Relaxed crystal structures

Si3O4 (C222), relaxed in r2SCAN:
{"group": "C222", "cell": {"a": 4.116, "b": 9.041, "c": 5.045}, "sites": [["Si", "2a", 0, 0, 0], ["Si", "4k", 0.25, 0.25, 0.3762], ["O", "8l", 0.2241, 0.1032, 0.1866]]}

Si3O4 (P2), relaxed in r2SCAN:
{"group": "P2", "cell": {"a": 5.429, "b": 5.035, "c": 39.467, "beta": 93.94}, "sites": [["Si", "1a", 0, 0, 0], ["Si", "2e", 0.6869, 0.2842, 0.0505], ["Si", "2e", 0.3596, 0.7841, 0.0573], ["Si", "2e", 0.0463, 0.5005, 0.1078], ["Si", "2e", 0.733, 0.7858, 0.1583], ["Si", "2e", 0.4062, 0.2849, 0.165], ["Si", "2e", 0.0928, 0.0025, 0.2157], ["Si", "2e", 0.7779, 0.2913, 0.2659], ["Si", "2e", 0.4535, 0.7862, 0.2723], ["Si", "2e", 0.1559, 0.4921, 0.3242], ["Si", "2e", 0.8412, 0.7808, 0.3774], ["Si", "2e", 0.5102, 0.2716, 0.3793], ["Si", "2e", 0.387, 0.1413, 0.432], ["Si", "2e", 0.0509, 0.8313, 0.4308], ["Si", "2e", 0.2319, 0.4868, 0.4624], ["Si", "2e", 0.7367, -0.0137, 0.4658], ["Si", "1d", 0.5, 0.712, 0.5], ["Si", "1b", 0, 0.2658, 0.5], ["O", "2e", 0.7923, 0.1861, 0.0154], ["O", "2e", 0.1305, 0.8128, 0.0291], ["O", "2e", 0.5522, 0.5675, 0.0444], ["O", "2e", 0.4942, 0.0675, 0.0634], ["O", "2e", 0.9154, 0.3133, 0.0788], ["O", "2e", 0.2547, 0.6857, 0.0924], ["O", "2e", 0.8393, 0.6876, 0.1232], ["O", "2e", 0.176, 0.3134, 0.137], ["O", "2e", 0.5985, 0.069, 0.1519], ["O", "2e", 0.5402, 0.5688, 0.171], ["O", "2e", 0.9603, 0.8161, 0.1867], ["O", "2e", 0.3032, 0.1848, 0.2002], ["O", "2e", 0.8896, 0.1927, 0.2312], ["O", "2e", 0.2194, 0.8151, 0.2451], ["O", "2e", 0.6441, 0.5731, 0.2582], ["O", "2e", 0.5858, 0.0714, 0.2783], ["O", "2e", -0.0036, 0.3288, 0.2953], ["O", "2e", 0.3595, 0.6768, 0.3076], ["O", "2e", 0.9844, 0.6854, 0.345], ["O", "2e", 0.2895, 0.2763, 0.3495], ["O", "2e", 0.7252, 0.0721, 0.3677], ["O", "2e", 0.6172, 0.5735, 0.383]]}

Si3O4 (P2), relaxed in r2SCAN:
{"group": "P2", "cell": {"a": 5.478, "b": 5.145, "c": 38.524, "beta": 89.61}, "sites": [["Si", "1a", 0, 0, 0], ["Si", "2e", 0.6545, 0.2699, 0.052], ["Si", "2e", 0.327, 0.7696, 0.0581], ["Si", "2e", 0.9817, 0.5004, 0.1102], ["Si", "2e", 0.6356, 0.7719, 0.1621], ["Si", "2e", 0.3092, 0.2701, 0.168], ["Si", "2e", 0.9643, 0.0024, 0.2205], ["Si", "2e", 0.613, 0.2675, 0.2724], ["Si", "2e", 0.2884, 0.7598, 0.2777], ["Si", "2e", 0.976, 0.4645, 0.3316], ["Si", "2e", 0.7294, 0.8074, 0.3925], ["Si", "2e", 0.2781, 0.173, 0.3833], ["Si", "2e", 0.5133, 0.5565, 0.4303], ["Si", "2e", 0.0208, 0.0084, 0.4263], ["Si", "2e", 0.2484, 0.7721, 0.4664], ["Si", "2e", 0.7586, 0.269, 0.4616], ["Si", "1d", 0.5, 0.0328, 0.5], ["Si", "1b", 0, 0.5108, 0.5], ["O", "2e", 0.7888, 0.1831, 0.0164], ["O", "2e", 0.1198, 0.8149, 0.0291], ["O", "2e", 0.5081, 0.5385, 0.0456], ["O", "2e", 0.4734, 0.0384, 0.0644], ["O", "2e", 0.8606, 0.3158, 0.0812], ["O", "2e", 0.1939, 0.6821, 0.0938], ["O", "2e", 0.7724, 0.6851, 0.1267], ["O", "2e", 0.1001, 0.3147, 0.1393], ["O", "2e", 0.4906, 0.0405, 0.1551], ["O", "2e", 0.454, 0.54, 0.1743], ["O", "2e", 0.8378, 0.8199, 0.1917], ["O", "2e", 0.1793, 0.1783, 0.2037], ["O", "2e", 0.7637, 0.1934, 0.2376], ["O", "2e", 0.0772, 0.8156, 0.2498], ["O", "2e", 0.4544, 0.5227, 0.2635], ["O", "2e", 0.4465, 0.021, 0.2837], ["O", "2e", 0.7942, 0.3377, 0.3037], ["O", "2e", 0.1622, 0.6687, 0.3137], ["O", "2e", 0.8268, 0.62, 0.3613], ["O", "2e", 0.1264, 0.2213, 0.3478], ["O", "2e", 0.5299, 0.0126, 0.3757], ["O", "2e", 0.3433, 0.4597, 0.3972]]}

Si3O4 (P4/nmm), relaxed in r2SCAN:
{"group": "P4/nmm", "origin": 1, "cell": {"a": 8.17, "c": 7.812}, "sites": [["Si", "2a", 0, 0, 0], ["Si", "2b", 0, 0, 0.5], ["Si", "8i", 0, 0.2266, 0.1842], ["O", "8i", 0, 0.1616, 0.3811], ["O", "8j", 0.1617, 0.6617, 0.1558]]}

Si3O4 (C2), relaxed in r2SCAN:
{"group": "C2", "cell": {"a": 78.82, "b": 5.013, "c": 5.432, "beta": 89.92}, "sites": [["Si", "2a", 0, 0, 0], ["Si", "4c", 0.0252, 0.2862, 0.6619], ["Si", "4c", 0.0286, 0.7861, 0.3307], ["Si", "4c", 0.0539, 0.5004, 0.9925], ["Si", "4c", 0.0791, 0.7875, 0.6543], ["Si", "4c", 0.0824, 0.2868, 0.3235], ["Si", "4c", 0.1078, 0.0018, 0.9854], ["Si", "4c", 0.1329, 0.292, 0.646], ["Si", "4c", 0.1361, 0.7876, 0.3175], ["Si", "4c", 0.1619, 0.4905, 0.9943], ["Si", "4c", 0.1888, 0.7763, 0.6552], ["Si", "4c", 0.1898, 0.2721, 0.3179], ["Si", "4c", 0.2161, 0.1482, 0.1618], ["Si", "4c", 0.2153, 0.8168, 0.8452], ["Si", "4c", 0.2334, 0.4836, -0.0013], ["Si", "4c", 0.2307, 0.9808, 0.505], ["Si", "4c", 0.2499, 0.7334, 0.2782], ["O", "4c", 0.0077, 0.1866, 0.7843], ["O", "4c", 0.0146, 0.8123, 0.1157], ["O", "4c", 0.0222, 0.5718, 0.5326], ["O", "4c", 0.0317, 0.0718, 0.46], ["O", "4c", 0.0393, 0.3126, 0.8764], ["O", "4c", 0.0462, 0.6863, 0.2087], ["O", "4c", 0.0616, 0.6878, 0.7774], ["O", "4c", 0.0685, 0.3127, 0.1076], ["O", "4c", 0.0759, 0.0731, 0.5254], ["O", "4c", 0.0855, 0.5729, 0.4522], ["O", "4c", 0.0932, 0.8149, 0.8677], ["O", "4c", 0.1, 0.1854, 0.2031], ["O", "4c", 0.1155, 0.1918, 0.7737], ["O", "4c", 0.1224, 0.8136, 0.0981], ["O", "4c", 0.1292, 0.5767, 0.5187], ["O", "4c", 0.1391, 0.0752, 0.4443], ["O", "4c", 0.1475, 0.3252, 0.8511], ["O", "4c", 0.1537, 0.678, 0.2049], ["O", "4c", 0.1723, 0.6827, 0.8087], ["O", "4c", 0.1746, 0.2748, 0.1178], ["O", "4c", 0.1847, 0.0714, 0.5427], ["O", "4c", 0.1916, 0.5743, 0.4241]]}

Si3O4 (P-1), relaxed in r2SCAN:
{"group": "P-1", "cell": {"a": 5.239, "b": 7.32, "c": 19.071, "alpha": 79.33, "beta": 86.2, "gamma": 72.15}, "sites": [["Si", "2i", 0.0001, 0.2751, 0.4488], ["Si", "2i", 0.0317, 0.5649, 0.8283], ["Si", "2i", 0.1847, 0.1162, 0.0766], ["Si", "2i", 0.195, 0.9986, 0.6292], ["Si", "2i", 0.2035, 0.6221, 0.3707], ["Si", "2i", 0.2241, 0.1302, 0.9107], ["Si", "2i", 0.3721, 0.1325, 0.5242], ["Si", "2i", 0.3766, 0.6558, 0.4753], ["Si", "2i", 0.4797, 0.358, 0.2657], ["O", "2i", 0.0068, 0.8309, 0.3313], ["O", "2i", 0.0174, 0.8733, 0.6042], ["O", "2i", 0.0198, 0.4764, 0.3972], ["O", "2i", 0.0335, 0.9995, 0.9036], ["O", "2i", 0.0821, 0.3173, 0.1071], ["O", "2i", 0.1169, 0.3344, 0.8577], ["O", "2i", 0.2009, 0.3775, 0.2301], ["O", "2i", 0.2167, 0.1704, 0.9913], ["O", "2i", 0.293, 0.6203, 0.7935], ["O", "2i", 0.4203, 0.8557, 0.6851], ["O", "2i", 0.4278, 0.5269, 0.3142], ["O", "2i", 0.4714, 0.9827, 0.1104]]}
